Relaxed crystal structures

Sr4FeO6 (R-3c), relaxed in r2SCAN:
{"group": "R-3c", "cell": {"a": 9.645, "c": 11.899}, "sites": [["Sr", "6a", 0, 0, 0.25], ["Sr", "18e", 0.3698, 0, 0.25], ["Fe", "6b", 0, 0, 0], ["O", "36f", 0.0263, 0.1802, 0.4031]]}

Ba4RuO6 (R-3c), relaxed in r2SCAN:
{"group": "R-3c", "cell": {"a": 10.297, "c": 12.526}, "sites": [["Ba", "6a", 0, 0, 0.25], ["Ba", "18e", 0.3657, 0, 0.25], ["Ru", "6b", 0, 0, 0], ["O", "36f", 0.0226, 0.1759, 0.4076]]}

K4MnBr6 (R-3c), relaxed in r2SCAN:
{"group": "R-3c", "cell": {"a": 12.641, "c": 15.59}, "sites": [["K", "6a", 0, 0, 0.25], ["K", "18e", 0.379, 0, 0.25], ["Mn", "6b", 0, 0, 0], ["Br", "36f", 0.0321, 0.1896, 0.3994]]}

K4MnCl6 (R-3c), relaxed in r2SCAN:
{"group": "R-3c", "cell": {"a": 11.985, "c": 14.844}, "sites": [["K", "6a", 0, 0, 0.25], ["K", "18e", 0.3746, 0, 0.25], ["Mn", "6b", 0, 0, 0], ["Cl", "36f", 0.0296, 0.1873, 0.4004]]}
